Relaxed structures: P-3m1 HfS2(0001) on P42/mmc PtS(100)

4 cells of HfS2(0001) on 2 of PtS(100), with [11-20] along [010]; the film is strained by −2.6% and −4.2% in the plane and +3.4% along its normal. The learned potential PET-MAD placed the film on the substrate, for up to three pairs of terminations. DFT then relaxed up to 6 Å on each side of the interface, with the rest of the substrate held and the rest of the film rigid, and the same atoms of each slab alone.

The interface (16 Hf, 28 Pt and 60 S atoms), relaxed in r2SCAN+rVV10:
104
Lattice="3.4764 0 0 0 12.2425 0 0 0 60.48" pbc="T T F"
Pt 3.421 9.178 6.959
S 3.47 1.526 8.369
S 3.47 4.583 8.363
Pt 1.732 0.006 8.527
Pt 1.733 6.104 8.522
S 3.47 7.591 8.524
S 3.471 10.763 8.523
Pt 3.473 3.057 10.093
Pt 0 9.179 10.193
Pt 1.74 0.011 11.891
S 0.001 1.541 11.858
S 0.003 4.578 11.856
Pt 1.74 6.108 11.891
S 0.001 7.633 11.909
S 0.002 10.728 11.907
Pt 0 3.061 13.607
Pt 0 9.182 13.607
Pt 1.738 0 15.345
S 0 1.53 15.345
S 0 4.591 15.345
Pt 1.738 6.121 15.345
S 0 7.652 15.345
S 0 10.712 15.345
Pt 0 3.061 17.083
Pt 0 9.182 17.083
Pt 1.738 0 18.821
S 0 1.53 18.821
S 0 4.591 18.821
Pt 1.738 6.121 18.821
S 0 7.652 18.821
S 0 10.712 18.821
Pt 0 3.061 20.559
Pt 0 9.182 20.559
Pt 1.738 0 22.298
S 0 1.53 22.298
S 0 4.591 22.298
Pt 1.738 6.121 22.298
S 0 7.652 22.298
S 0 10.712 22.298
Pt 0 3.061 24.036
Pt 0 9.182 24.036
S 3.425 1.516 25.736
S 0.053 4.605 25.739
Pt 1.794 6.129 25.749
S 0.052 7.662 25.787
S 3.426 10.694 25.796
Pt 1.684 12.232 25.759
Pt 3.473 3.058 27.456
Pt 0 9.169 27.566
Pt 1.591 0.015 29.093
S 3.333 1.516 29.134
Pt 1.874 6.065 29.136
S 0.133 4.56 29.186
S 0.132 7.596 29.246
S 3.338 10.733 29.258
Pt 0.049 2.996 30.883
S 2.913 1.321 32.48
S 1.098 4.436 32.492
S 2.83 7.463 32.499
S 1.138 10.533 32.485
Hf 1.175 0.283 34.005
Hf 2.882 3.386 34.019
Hf 1.083 6.482 34.016
Hf 2.873 9.489 33.955
S 1.133 2.35 35.483
S 2.827 5.404 35.493
S 1.126 8.494 35.489
S 2.915 11.546 35.479
S 2.87 1.34 38.461
S 1.132 4.401 38.461
S 2.87 7.461 38.461
S 1.132 10.522 38.461
Hf 1.134 0.313 39.957
Hf 2.873 3.374 39.957
Hf 1.134 6.434 39.957
Hf 2.873 9.495 39.957
S 1.133 2.345 41.452
S 2.871 5.405 41.452
S 1.133 8.466 41.452
S 2.871 11.526 41.452
S 2.87 1.34 44.544
S 1.132 4.401 44.544
S 2.87 7.461 44.544
S 1.132 10.522 44.544
Hf 1.134 0.313 46.04
Hf 2.873 3.374 46.04
Hf 1.134 6.434 46.04
Hf 2.873 9.495 46.04
S 1.133 2.345 47.535
S 2.871 5.405 47.535
S 1.133 8.466 47.535
S 2.871 11.526 47.535
S 2.875 1.314 50.544
S 1.137 4.375 50.544
S 2.875 7.435 50.544
S 1.137 10.496 50.544
Hf 1.138 0.282 52.035
Hf 2.876 3.343 52.035
Hf 1.138 6.403 52.035
Hf 2.876 9.464 52.035
S 1.137 2.317 53.529
S 2.875 5.378 53.529
S 1.137 8.438 53.529
S 2.875 11.499 53.529

The strained slab of P-3m1 HfS2(0001) alone (16 Hf and 32 S atoms), relaxed in r2SCAN+rVV10:
48
Lattice="3.4764 0 0 0 12.2425 0 0 0 34.56" pbc="T T F"
S 2.87 1.366 6.746
S 1.131 4.427 6.746
S 2.87 7.488 6.746
S 1.131 10.548 6.746
Hf 1.133 0.336 8.242
Hf 2.871 3.397 8.242
Hf 1.133 6.457 8.242
Hf 2.871 9.518 8.242
S 1.132 2.372 9.735
S 2.871 5.433 9.735
S 1.132 8.493 9.735
S 2.871 11.554 9.735
S 2.87 1.346 12.745
S 1.132 4.406 12.745
S 2.87 7.467 12.745
S 1.132 10.528 12.745
Hf 1.135 0.319 14.241
Hf 2.873 3.379 14.241
Hf 1.135 6.44 14.241
Hf 2.873 9.501 14.241
S 1.133 2.35 15.737
S 2.871 5.411 15.737
S 1.133 8.471 15.737
S 2.871 11.532 15.737
S 2.87 1.346 18.828
S 1.132 4.406 18.828
S 2.87 7.467 18.828
S 1.132 10.528 18.828
Hf 1.135 0.319 20.324
Hf 2.873 3.379 20.324
Hf 1.135 6.44 20.324
Hf 2.873 9.501 20.324
S 1.133 2.35 21.819
S 2.871 5.411 21.819
S 1.133 8.471 21.819
S 2.871 11.532 21.819
S 2.875 1.32 24.828
S 1.137 4.38 24.828
S 2.875 7.441 24.828
S 1.137 10.502 24.828
Hf 1.138 0.288 26.319
Hf 2.876 3.348 26.319
Hf 1.138 6.409 26.319
Hf 2.876 9.47 26.319
S 1.137 2.323 27.814
S 2.875 5.383 27.814
S 1.137 8.444 27.814
S 2.875 11.505 27.814

The interface (16 Hf, 28 Pt and 60 S atoms), relaxed in r2SCAN+rVV10:
104
Lattice="3.4764 0 0 0 12.2425 0 0 0 61.44" pbc="T T F"
S 3.447 1.509 6.626
S 3.447 10.701 6.605
Pt 1.708 12.226 6.707
Pt 3.46 2.962 8.344
Pt 3.459 9.265 8.34
S 3.475 4.598 10.012
S 3.475 7.639 10.017
Pt 1.732 12.237 10.014
S 3.469 1.513 10.057
Pt 1.737 6.119 10.054
S 3.47 10.718 10.05
Pt 3.472 3.064 11.76
Pt 3.473 9.176 11.761
Pt 1.738 0 13.491
S 0 1.53 13.491
S 0 4.591 13.491
Pt 1.738 6.121 13.491
S 0 7.652 13.491
S 0 10.712 13.491
Pt 0 3.061 15.229
Pt 0 9.182 15.229
Pt 1.738 0 16.967
S 0 1.53 16.967
S 0 4.591 16.967
Pt 1.738 6.121 16.967
S 0 7.652 16.967
S 0 10.712 16.967
Pt 0 3.061 18.706
Pt 0 9.182 18.706
Pt 1.738 0 20.444
S 0 1.53 20.444
S 0 4.591 20.444
Pt 1.738 6.121 20.444
S 0 7.652 20.444
S 0 10.712 20.444
Pt 0 3.061 22.182
Pt 0 9.182 22.182
Pt 1.738 0 23.92
S 0 1.53 23.92
S 0 4.591 23.92
Pt 1.738 6.121 23.92
S 0 7.652 23.92
S 0 10.712 23.92
Pt 0.013 3.067 25.664
Pt 0.014 9.181 25.66
Pt 1.761 0.009 27.286
S 0.023 1.519 27.382
S 0.03 4.597 27.4
S 0.03 7.658 27.4
S 0.023 10.743 27.366
Pt 1.77 6.127 27.562
Pt 0.038 3.129 29.07
Pt 0.037 9.139 29.057
Pt 1.793 6.139 30.552
S 0.055 4.613 30.736
S 0.054 7.666 30.727
S 0.227 0.179 33.719
S 1.964 9.329 33.747
S 1.964 3.255 33.767
S 0.229 6.271 33.818
Hf 0.226 2.203 35.238
Hf 1.965 11.38 35.211
Hf 1.966 5.26 35.312
Hf 0.228 8.322 35.262
S 1.965 1.158 36.719
S 0.227 10.376 36.719
S 0.228 4.205 36.78
S 1.965 7.313 36.77
S 0.23 0.148 39.726
S 1.968 3.208 39.726
S 0.23 6.269 39.726
S 1.968 9.33 39.726
Hf 0.232 2.181 41.222
Hf 1.97 5.242 41.222
Hf 0.232 8.303 41.222
Hf 1.97 11.363 41.222
S 1.969 1.152 42.718
S 0.23 4.213 42.718
S 1.969 7.273 42.718
S 0.23 10.334 42.718
S 0.23 0.148 45.809
S 1.968 3.208 45.809
S 0.23 6.269 45.809
S 1.968 9.33 45.809
Hf 0.232 2.181 47.305
Hf 1.97 5.242 47.305
Hf 0.232 8.303 47.305
Hf 1.97 11.363 47.305
S 1.969 1.152 48.8
S 0.23 4.213 48.8
S 1.969 7.273 48.8
S 0.23 10.334 48.8
S 0.234 0.122 51.809
S 1.973 3.182 51.809
S 0.234 6.243 51.809
S 1.973 9.304 51.809
Hf 0.235 2.15 53.3
Hf 1.974 5.211 53.3
Hf 0.235 8.272 53.3
Hf 1.974 11.332 53.3
S 1.973 1.125 54.795
S 0.234 4.185 54.795
S 1.973 7.246 54.795
S 0.234 10.307 54.795
